Relaxed surfaces of C (Immm)

Miller indices refer to the conventional cell with roughly a = 9.0 Å, b = 9.1 Å, c = 15.1 Å. A slab's termination, or an adsorbate's site, needn't be the most stable one. Unless it was free, the lattice is the bulk crystal's, which may come from another functional.

A (011) slab (C180), relaxed in r2SCAN+rVV10 with the first 70 atoms held:
180
Lattice="8.9728 0 0 4.4864 8.8342 0 0 0 35.8339" pbc="T T F"
C 0.722 1.315 13.411
C 8.251 1.315 13.411
C 7.803 2.657 13.481
C 10.143 2.657 13.481
C 8.973 3.574 13.756
C 8.973 5.739 14.294
C 7.803 6.656 14.569
C 10.143 6.656 14.569
C 8.251 7.998 14.639
C 9.694 7.998 14.639
C 8.973 4.382 15.106
C 6.707 6.285 15.316
C 11.239 6.285 15.316
C 3.072 0.106 15.392
C 5.901 0.106 15.392
C 7.803 4.19 16.044
C 10.143 4.19 16.044
C 6.707 5.024 16.07
C 11.239 5.024 16.07
C 5.974 7.242 16.076
C 11.971 7.242 16.076
C 6.398 8.548 16.126
C 11.548 8.548 16.126
C 3.795 1.084 16.162
C 5.178 1.084 16.162
C 3.699 6.576 17.234
C 5.274 6.576 17.234
C 8.251 3.617 17.259
C 9.694 3.617 17.259
C 2.999 5.241 17.273
C 5.974 5.241 17.273
C 1.911 0.468 17.387
C 7.061 0.468 17.387
C 3.072 1.3 17.388
C 5.901 1.3 17.388
C 7.559 3.836 18.445
C 10.387 3.836 18.445
C 2.575 4.668 18.447
C 6.398 4.668 18.447
C 3.765 1.518 18.575
C 5.208 1.518 18.575
C 5.274 7.393 18.6
C 12.672 7.393 18.6
C 5.974 8.729 18.561
C 11.971 8.729 18.561
C 8.282 4.051 19.672
C 9.664 4.051 19.672
C 6.398 5.422 19.708
C 11.548 5.422 19.708
C 2.22 0.111 19.764
C 6.753 0.111 19.764
C 3.316 0.945 19.79
C 5.657 0.945 19.79
C 5.974 6.728 19.758
C 11.971 6.728 19.758
C 7.559 5.03 20.442
C 10.387 5.03 20.442
C 6.707 7.685 20.518
C 11.239 7.685 20.518
C 4.486 0.754 20.728
C 8.251 5.972 21.195
C 9.694 5.972 21.195
C 7.803 7.314 21.265
C 10.143 7.314 21.265
C 8.973 8.231 21.54
C 4.486 1.561 22.078
C 3.316 2.478 22.352
C 5.657 2.478 22.352
C 3.765 3.82 22.423
C 5.208 3.82 22.423
C 8.973 1.063 6.791
C 1.165 1.918 6.793
C 7.808 1.918 6.793
C 8.251 3.285 6.799
C 9.695 3.285 6.799
C 2.282 1.559 7.547
C 6.691 1.559 7.547
C 4.486 8.709 7.518
C 7.553 4.227 7.556
C 10.393 4.227 7.556
C 2.283 0.323 8.304
C 6.69 0.323 8.304
C 3.013 2.534 8.285
C 5.96 2.534 8.285
C 2.584 3.842 8.31
C 6.389 3.842 8.31
C 8.279 5.208 8.329
C 9.667 5.208 8.329
C 5.652 8.323 8.281
C 12.294 8.323 8.281
C 3.014 0.539 9.508
C 5.959 0.539 9.508
C 3.7 1.881 9.458
C 5.272 1.881 9.458
C 5.207 7.715 9.505
C 12.739 7.715 9.505
C 2.574 4.603 9.569
C 6.399 4.603 9.569
C 7.561 5.434 9.559
C 10.385 5.434 9.559
C 8.252 5.67 10.749
C 9.693 5.67 10.749
C 5.902 7.965 10.687
C 12.044 7.965 10.687
C 7.069 8.806 10.685
C 10.877 8.806 10.685
C 3.696 2.713 10.815
C 5.277 2.713 10.815
C 2.997 4.047 10.757
C 5.975 4.047 10.757
C 2.577 0.744 11.936
C 6.396 0.744 11.936
C 5.181 8.2 11.912
C 12.765 8.2 11.912
C 2.999 2.057 11.978
C 5.974 2.057 11.978
C 2.267 4.279 11.962
C 6.706 4.279 11.962
C 7.802 5.118 11.981
C 10.143 5.118 11.981
C 1.415 0.359 12.671
C 7.558 0.359 12.671
C 2.269 3.026 12.73
C 6.704 3.026 12.73
C 8.973 4.934 12.925
C 4.486 0.202 22.908
C 2.217 2.109 23.104
C 6.755 2.109 23.104
C 3.072 4.776 23.163
C 5.901 4.776 23.163
C 3.316 0.017 23.853
C 5.657 0.017 23.853
C 2.219 0.856 23.871
C 6.753 0.856 23.871
C 7.485 3.078 23.856
C 10.46 3.078 23.856
C 7.063 4.391 23.898
C 10.883 4.391 23.898
C 3.792 5.77 23.922
C 5.181 5.77 23.922
C 8.182 2.422 25.019
C 9.763 2.422 25.019
C 1.489 1.088 25.077
C 7.484 1.088 25.077
C 7.069 5.163 25.149
C 10.877 5.163 25.149
C 3.071 6.004 25.146
C 5.902 6.004 25.146
C 8.252 8.3 25.085
C 9.693 8.3 25.085
C 1.913 0.532 26.265
C 7.06 0.532 26.265
C 7.501 4.596 26.326
C 10.445 4.596 26.326
C 3.766 6.255 26.329
C 5.207 6.255 26.329
C 7.561 8.536 26.274
C 10.385 8.536 26.274
C 8.187 3.254 26.376
C 9.759 3.254 26.376
C 1.902 1.293 27.524
C 7.071 1.293 27.524
C 1.473 2.601 27.548
C 7.499 2.601 27.548
C 6.769 4.812 27.53
C 11.176 4.812 27.53
C 8.279 8.762 27.505
C 9.667 8.762 27.505
C 3.321 5.647 27.553
C 5.652 5.647 27.553
C 3.066 0.908 28.278
C 5.907 0.908 28.278
C 2.204 3.576 28.286
C 6.769 3.576 28.286
C 4.486 5.261 28.316
C 3.764 1.85 29.035
C 5.209 1.85 29.035
C 3.322 3.218 29.041
C 5.651 3.218 29.041
C 4.486 4.073 29.042

A (110) slab (C180), relaxed in r2SCAN+rVV10 with the first 82 atoms held:
180
Lattice="9.9081 0 0 -1.6934 9.7623 0 0 0 32.6446" pbc="T T F"
C 4.636 1.997 12.29
C 1.176 4.909 12.29
C 9.663 0.937 12.58
C -0.728 9.681 12.58
C 2.313 0.517 12.915
C 0.114 2.367 12.915
C 6.861 7.013 12.889
C 5.737 7.958 12.889
C 3.663 2.542 13.093
C 1.879 4.044 13.093
C 3.387 4.025 13.133
C 4.828 5.738 13.133
C 6.336 5.719 13.172
C 4.552 7.22 13.172
C 2.478 1.804 13.377
C 1.354 2.75 13.377
C 8.101 7.396 13.351
C 5.902 9.246 13.351
C 8.943 0.081 13.686
C -1.448 8.825 13.686
C 7.039 4.854 13.975
C 3.579 7.765 13.975
C 6.602 0.035 14.197
C -1.094 6.511 14.197
C 4.1 4.872 14.252
C 8.306 5.252 14.499
C 3.755 9.082 14.499
C 8.655 0.743 15.015
C 6.367 4.055 15.008
C 2.907 6.966 15.008
C -0.748 8.655 15.015
C 7.256 0.812 15.223
C 5.01 4.144 15.209
C 3.226 5.645 15.209
C -0.44 7.288 15.223
C 8.441 4.722 15.831
C 3.21 9.124 15.831
C 9.482 0.635 16.111
C 7.242 3.987 16.135
C 2.691 7.816 16.135
C -0.995 9.451 16.111
C 6.73 0.841 16.51
C 4.489 4.194 16.534
C 3.365 5.139 16.534
C -0.321 6.774 16.51
C 5.53 0.106 16.814
C -0.841 5.466 16.814
C 8.961 0.685 17.436
C 6.715 4.017 17.422
C 2.81 7.303 17.422
C -0.857 8.946 17.436
C 7.605 0.774 17.636
C 5.316 4.086 17.63
C 3.117 5.936 17.63
C -0.537 7.625 17.636
C 8.522 5.509 18.146
C 3.971 9.338 18.146
C 7.369 4.793 18.448
C 3.463 8.079 18.448
C 8.178 9.719 18.393
C 8.698 6.826 18.669
C 5.239 9.737 18.669
C 5.028 4.747 18.959
C 3.818 5.765 18.959
C 2.709 2.079 19.268
C 1.585 3.024 19.268
C 6.375 5.345 19.294
C 4.177 7.195 19.294
C 0.676 0.804 19.512
C 7.726 7.371 19.472
C 5.942 8.872 19.472
C 7.45 8.853 19.512
C 2.184 0.785 19.551
C 0.4 2.286 19.551
C 3.949 2.461 19.73
C 1.75 4.312 19.73
C 6.541 6.632 19.756
C 5.417 7.578 19.756
C 4.308 3.891 20.065
C 3.098 4.91 20.065
C 9.335 2.831 20.354
C 1.194 9.682 20.354
C 2.753 2.145 6.483
C 1.643 3.079 6.483
C 2.235 0.839 6.806
C 0.445 2.346 6.806
C 0.81 0.962 7.012
C 3.996 2.542 6.967
C 1.822 4.372 6.967
C 4.176 3.883 7.476
C 3.112 4.779 7.476
C 9.37 2.932 7.6
C 1.287 9.733 7.6
C 4.768 1.644 7.797
C 0.805 4.979 7.797
C 0.183 0.218 8.009
C 4.27 0.381 8.104
C -0.355 4.273 8.104
C 8.717 2.153 8.628
C 5.059 3.806 8.619
C 2.886 5.635 8.619
C 0.632 8.957 8.628
C 9.068 0.819 8.831
C 5.416 2.431 8.819
C 1.469 5.752 8.819
C -0.743 9.075 8.831
C 9.018 4.317 9.447
C 2.712 9.623 9.447
C 4.833 4.62 9.731
C 3.726 5.552 9.731
C 8.503 3.004 9.759
C 1.507 8.892 9.759
C 5.529 1.935 10.117
C 0.961 5.778 10.117
C 9.189 0.291 10.167
C -1.284 9.103 10.167
C 5.017 0.627 10.432
C -0.24 5.051 10.432
C 8.642 2.483 11.043
C 0.969 8.94 11.043
C 4.992 4.116 11.058
C 3.203 5.622 11.058
C 8.955 1.103 11.252
C 5.311 2.793 11.253
C 1.844 5.71 11.253
C -0.443 9.012 11.252
C 4.466 0.677 11.764
C -0.096 4.517 11.764
C 4.114 4.89 12.011
C 9.304 3.254 12.066
C 1.615 9.723 12.066
C 4.667 1.575 20.578
C 0.754 4.867 20.578
C 8.163 9.701 20.634
C 4.159 0.312 20.88
C -0.404 4.151 20.88
C 8.66 2.035 21.392
C 5.016 3.725 21.393
C 2.813 5.579 21.393
C 0.525 8.881 21.392
C 8.979 0.712 21.587
C 5.329 2.345 21.601
C 1.4 5.651 21.601
C -0.833 8.968 21.587
C 8.954 4.202 22.213
C 2.61 9.54 22.213
C 8.442 2.894 22.528
C 4.782 4.538 22.477
C 3.654 5.487 22.477
C 1.408 8.813 22.528
C 9.138 0.209 22.914
C 5.468 1.824 22.885
C 0.863 5.699 22.885
C -1.356 9.039 22.914
C 4.953 0.512 23.198
C -0.342 4.968 23.198
C 8.555 2.398 23.826
C 4.903 4.01 23.813
C 3.113 5.516 23.813
C 0.9 8.839 23.826
C 8.912 1.022 24.025
C 5.254 2.675 24.017
C 1.738 5.634 24.017
C -0.516 8.955 24.025
C 4.418 0.556 24.54
C -0.208 4.448 24.54
C 3.879 4.61 24.636
C 9.203 3.185 24.848
C 1.565 9.612 24.848
C 4.601 1.896 25.044
C 1.082 4.858 25.044
C 0.951 0.05 25.168
C -0.113 0.945 25.168
C 3.253 3.866 25.632
C 2.241 0.457 25.677
C 0.067 2.286 25.677
C 3.618 2.482 25.839
C 1.827 3.989 25.839
C 2.42 1.749 26.162
C 1.31 2.683 26.162
